Relaxed structures: Fm-3m LiCl(100) on P-4m2 Ga2AsP(001) [zincblende (100)]

5 cells of LiCl(100) on 4 of Ga2AsP(001), with [031] along [010]; the film is strained by −2.6% and −2.6% in the plane and +2.1% along its normal. The learned potential PET-MAD placed the film on the substrate, for up to three pairs of terminations. DFT then relaxed up to 6 Å on each side of the interface, with the rest of the substrate held and the rest of the film rigid, and the same atoms of each slab alone.

The interface (16 As, 40 Cl, 32 Ga, 40 Li and 16 P atoms), relaxed in r2SCAN+rVV10:
144
Lattice="0 7.8245 0 -7.8245 0 0 0 0 56" pbc="T T F"
Ga -5.868 0.003 7.305
Ga -1.956 3.915 7.305
As -3.592 0.006 7.418
As -0.322 0.004 7.424
As -7.504 3.918 7.418
As -4.234 3.916 7.424
Ga -3.911 1.96 8.95
Ga -0.001 1.961 8.947
Ga -7.823 5.872 8.95
Ga -3.913 5.873 8.947
P -5.869 1.95 10.324
P -1.954 1.963 10.323
P -5.866 5.875 10.323
P -1.957 5.862 10.324
Ga -5.868 0 11.654
Ga -1.956 0 11.654
Ga -5.868 3.912 11.654
Ga -1.956 3.912 11.654
As -3.912 0 13.093
As 0 0 13.093
As -3.912 3.912 13.093
As 0 3.912 13.093
Ga -3.912 1.956 14.532
Ga 0 1.956 14.532
Ga -3.912 5.868 14.532
Ga 0 5.868 14.532
P -5.868 1.956 15.874
P -1.956 1.956 15.874
P -5.868 5.868 15.874
P -1.956 5.868 15.874
Ga -5.868 0 17.215
Ga -1.956 0 17.215
Ga -5.868 3.912 17.215
Ga -1.956 3.912 17.215
As -3.912 0 18.654
As 0 0 18.654
As -3.912 3.912 18.654
As 0 3.912 18.654
Ga -3.912 1.956 20.093
Ga 0 1.956 20.093
Ga -3.912 5.868 20.093
Ga 0 5.868 20.093
P -5.868 1.956 21.435
P -1.956 1.956 21.435
P -5.868 5.868 21.435
P -1.956 5.868 21.435
Ga -1.964 0.004 22.778
Ga -5.872 3.912 22.777
Ga -1.974 3.91 22.782
Ga -5.859 7.823 22.785
As -3.906 0.009 24.23
As -0.004 0.007 24.208
As -3.929 3.901 24.224
As -0.01 3.907 24.209
Ga -0.007 5.869 25.644
Ga -3.922 1.96 25.699
Ga -0.029 1.959 25.672
Ga -3.904 5.861 25.656
P -5.862 6.07 27.016
P -5.9 1.765 27.093
P -1.975 2.203 27.095
P -1.955 5.667 27.066
Ga -1.803 0.027 27.55
Ga -6.082 3.935 27.656
Li -6.029 7.627 29.037
Li -1.773 5.12 29.651
Cl -0.705 7.714 29.842
Cl -7.062 4.274 29.865
Cl -3.894 6.122 30.391
Li -0.027 2.128 30.625
Cl -2.365 2.951 30.614
Cl -5.429 1.423 30.663
Li -3.162 0.626 30.757
Li -4.649 3.772 30.769
Li -3.915 6.111 32.964
Li -5.483 1.331 33.126
Cl -7.82 2.181 33.099
Li -2.33 3.031 33.098
Cl -1.536 5.336 33.13
Cl -3.066 0.605 33.154
Cl -4.732 3.773 33.156
Cl -6.267 6.859 33.177
Li -7.072 4.588 33.324
Li -0.726 7.605 33.33
Li -3.119 0.619 35.756
Cl -5.466 1.401 35.756
Li -7.814 2.184 35.756
Cl -2.337 2.966 35.756
Li -4.684 3.749 35.756
Cl -7.031 4.531 35.756
Li -1.554 5.314 35.756
Cl -3.901 6.096 35.756
Li -6.249 6.879 35.756
Cl -0.772 7.661 35.756
Cl -3.119 0.619 38.35
Li -5.466 1.401 38.35
Cl -7.814 2.184 38.35
Li -2.337 2.966 38.35
Cl -4.684 3.749 38.35
Li -7.031 4.531 38.35
Cl -1.554 5.314 38.35
Li -3.901 6.096 38.35
Cl -6.249 6.879 38.35
Li -0.772 7.661 38.35
Li -3.119 0.619 40.943
Cl -5.466 1.401 40.943
Li -7.814 2.184 40.943
Cl -2.337 2.966 40.943
Li -4.684 3.749 40.943
Cl -7.031 4.531 40.943
Li -1.554 5.314 40.943
Cl -3.901 6.096 40.943
Li -6.249 6.879 40.943
Cl -0.772 7.661 40.943
Cl -3.119 0.619 43.536
Li -5.466 1.401 43.536
Cl -7.814 2.184 43.536
Li -2.337 2.966 43.536
Cl -4.684 3.749 43.536
Li -7.031 4.531 43.536
Cl -1.554 5.314 43.536
Li -3.901 6.096 43.536
Cl -6.249 6.879 43.536
Li -0.772 7.661 43.536
Cl -5.466 1.399 46.1
Cl -2.337 2.964 46.1
Cl -7.031 4.529 46.1
Cl -3.902 6.094 46.1
Cl -0.772 7.659 46.1
Li -3.112 0.621 46.166
Li -7.807 2.186 46.166
Li -4.677 3.751 46.166
Li -1.548 5.316 46.166
Li -6.242 6.881 46.166
Li -5.463 1.401 48.554
Li -2.334 2.966 48.554
Li -7.028 4.531 48.554
Li -3.899 6.096 48.554
Li -0.769 7.661 48.554
Cl -3.118 0.617 48.741
Cl -7.812 2.181 48.741
Cl -4.683 3.746 48.741
Cl -1.553 5.311 48.741
Cl -6.247 6.876 48.741

The strained slab of Fm-3m LiCl(100) alone (40 Cl and 40 Li atoms), relaxed in r2SCAN+rVV10:
80
Lattice="0 7.8245 0 -7.8245 0 0 0 0 32" pbc="T T F"
Cl -5.509 1.404 6.903
Cl -2.381 2.971 6.901
Cl -7.075 4.533 6.904
Cl -3.946 6.101 6.902
Cl -0.812 7.664 6.901
Li -3.156 0.623 7.099
Li -0.031 2.188 7.099
Li -4.729 3.753 7.098
Li -1.597 5.32 7.1
Li -6.291 6.882 7.099
Cl -3.164 0.623 9.547
Li -5.509 1.407 9.453
Cl -0.034 2.189 9.548
Li -2.381 2.971 9.459
Cl -4.729 3.753 9.546
Li -7.075 4.535 9.473
Cl -1.6 5.318 9.548
Li -3.945 6.102 9.462
Cl -6.293 6.883 9.546
Li -0.815 7.667 9.468
Li -3.164 0.625 12.115
Cl -5.511 1.407 12.115
Li -0.034 2.19 12.115
Cl -2.381 2.972 12.115
Li -4.729 3.755 12.115
Cl -7.076 4.537 12.115
Li -1.599 5.32 12.115
Cl -3.946 6.102 12.115
Li -6.293 6.885 12.115
Cl -0.816 7.667 12.115
Cl -3.164 0.625 14.709
Li -5.511 1.407 14.709
Cl -0.034 2.19 14.709
Li -2.381 2.972 14.709
Cl -4.729 3.755 14.709
Li -7.076 4.537 14.709
Cl -1.599 5.32 14.709
Li -3.946 6.102 14.709
Cl -6.293 6.885 14.709
Li -0.816 7.667 14.709
Li -3.164 0.625 17.302
Cl -5.511 1.407 17.302
Li -0.034 2.19 17.302
Cl -2.381 2.972 17.302
Li -4.729 3.755 17.302
Cl -7.076 4.537 17.302
Li -1.599 5.32 17.302
Cl -3.946 6.102 17.302
Li -6.293 6.885 17.302
Cl -0.816 7.667 17.302
Cl -3.164 0.625 19.895
Li -5.511 1.407 19.895
Cl -0.034 2.19 19.895
Li -2.381 2.972 19.895
Cl -4.729 3.755 19.895
Li -7.076 4.537 19.895
Cl -1.599 5.32 19.895
Li -3.946 6.102 19.895
Cl -6.293 6.885 19.895
Li -0.816 7.667 19.895
Li -3.157 0.627 22.525
Cl -5.511 1.405 22.458
Li -0.027 2.192 22.525
Cl -2.381 2.97 22.458
Li -4.722 3.757 22.525
Cl -7.076 4.535 22.458
Li -1.592 5.322 22.525
Cl -3.946 6.1 22.458
Li -6.287 6.887 22.525
Cl -0.816 7.665 22.458
Li -5.508 1.407 24.913
Li -2.378 2.972 24.913
Li -7.073 4.537 24.913
Li -3.943 6.102 24.913
Li -0.813 7.667 24.913
Cl -3.162 0.623 25.099
Cl -0.032 2.187 25.099
Cl -4.727 3.752 25.099
Cl -1.597 5.317 25.099
Cl -6.292 6.882 25.099

The interface (16 As, 40 Cl, 32 Ga, 40 Li and 16 P atoms), relaxed in r2SCAN+rVV10:
144
Lattice="0 7.8245 0 -7.8245 0 0 0 0 56" pbc="T T F"
Ga -3.915 1.956 7.366
Ga -0.003 5.868 7.366
P -6.097 1.96 7.482
P -1.734 1.958 7.48
P -5.646 5.87 7.48
P -2.185 5.872 7.482
Ga -5.87 0.002 8.909
Ga -1.961 0.001 8.911
Ga -5.873 3.914 8.911
Ga -1.958 3.914 8.909
As -0.003 0.003 10.371
As -3.916 3.915 10.371
As -0.002 3.91 10.373
As -3.914 7.822 10.373
Ga -3.912 1.956 11.796
Ga 0 1.956 11.796
Ga -3.912 5.868 11.796
Ga 0 5.868 11.796
P -5.868 1.956 13.138
P -1.956 1.956 13.138
P -5.868 5.868 13.138
P -1.956 5.868 13.138
Ga -5.868 0 14.479
Ga -1.956 0 14.479
Ga -5.868 3.912 14.479
Ga -1.956 3.912 14.479
As -3.912 0 15.918
As 0 0 15.918
As -3.912 3.912 15.918
As 0 3.912 15.918
Ga -3.912 1.956 17.357
Ga 0 1.956 17.357
Ga -3.912 5.868 17.357
Ga 0 5.868 17.357
P -5.868 1.956 18.699
P -1.956 1.956 18.699
P -5.868 5.868 18.699
P -1.956 5.868 18.699
Ga -5.868 0 20.04
Ga -1.956 0 20.04
Ga -5.868 3.912 20.04
Ga -1.956 3.912 20.04
As -3.912 0 21.479
As 0 0 21.479
As -3.912 3.912 21.479
As 0 3.912 21.479
Ga -3.904 1.952 22.929
Ga -0.008 1.955 22.911
Ga -3.913 5.868 22.911
Ga -0.016 5.872 22.928
P -5.883 1.945 24.252
P -1.94 1.951 24.282
P -5.863 5.87 24.252
P -1.98 5.873 24.278
Ga -5.872 3.906 25.593
Ga -1.956 3.914 25.632
Ga -5.88 7.818 25.616
Ga -1.969 7.823 25.646
As -3.926 3.586 27.139
As -7.805 4.23 27.143
As -3.941 0.358 27.16
As -0.007 7.46 27.156
Ga -7.725 1.936 27.488
Ga -4.033 5.88 27.455
Cl -6.814 1.592 30.241
Cl -5.226 6.165 30.21
Li -7.641 6.971 30.168
Li -4.392 0.754 30.251
Cl -2.102 7.781 30.511
Cl -3.669 3.074 30.644
Li -6.027 3.884 30.627
Cl -0.583 4.662 30.623
Li -1.369 2.332 30.759
Li -2.879 5.403 30.762
Li -2.114 7.779 33.048
Cl -4.488 0.713 33.088
Li -3.7 3.045 33.1
Cl -6.038 3.87 33.12
Li -0.55 4.693 33.089
Cl -7.578 7.018 33.094
Li -6.792 1.496 33.191
Cl -1.314 2.293 33.166
Cl -2.934 5.444 33.166
Li -5.28 6.24 33.198
Li -4.477 0.735 35.719
Cl -6.824 1.518 35.719
Li -1.347 2.3 35.719
Cl -3.694 3.083 35.719
Li -6.042 3.865 35.719
Cl -0.565 4.647 35.719
Li -2.912 5.43 35.719
Cl -5.259 6.212 35.719
Li -7.606 6.995 35.719
Cl -2.129 7.777 35.719
Cl -4.477 0.735 38.312
Li -6.824 1.518 38.312
Cl -1.347 2.3 38.312
Li -3.694 3.083 38.312
Cl -6.042 3.865 38.312
Li -0.565 4.647 38.312
Cl -2.912 5.43 38.312
Li -5.259 6.212 38.312
Cl -7.606 6.995 38.312
Li -2.129 7.777 38.312
Li -4.477 0.735 40.906
Cl -6.824 1.518 40.906
Li -1.347 2.3 40.906
Cl -3.694 3.083 40.906
Li -6.042 3.865 40.906
Cl -0.565 4.647 40.906
Li -2.912 5.43 40.906
Cl -5.259 6.212 40.906
Li -7.606 6.995 40.906
Cl -2.129 7.777 40.906
Cl -4.477 0.735 43.499
Li -6.824 1.518 43.499
Cl -1.347 2.3 43.499
Li -3.694 3.083 43.499
Cl -6.042 3.865 43.499
Li -0.565 4.647 43.499
Cl -2.912 5.43 43.499
Li -5.259 6.212 43.499
Cl -7.606 6.995 43.499
Li -2.129 7.777 43.499
Li -4.47 0.738 46.129
Cl -6.824 1.516 46.062
Li -1.34 2.302 46.129
Cl -3.694 3.08 46.062
Li -6.035 3.867 46.129
Cl -0.565 4.645 46.062
Li -2.905 5.432 46.129
Cl -5.259 6.21 46.062
Li -7.6 6.997 46.129
Cl -2.13 7.775 46.062
Li -6.821 1.518 48.516
Li -3.691 3.083 48.516
Li -0.562 4.647 48.516
Li -5.256 6.212 48.516
Li -2.127 7.777 48.516
Cl -4.475 0.733 48.703
Cl -1.345 2.298 48.703
Cl -6.04 3.862 48.703
Cl -2.91 5.427 48.703
Cl -7.605 6.992 48.703
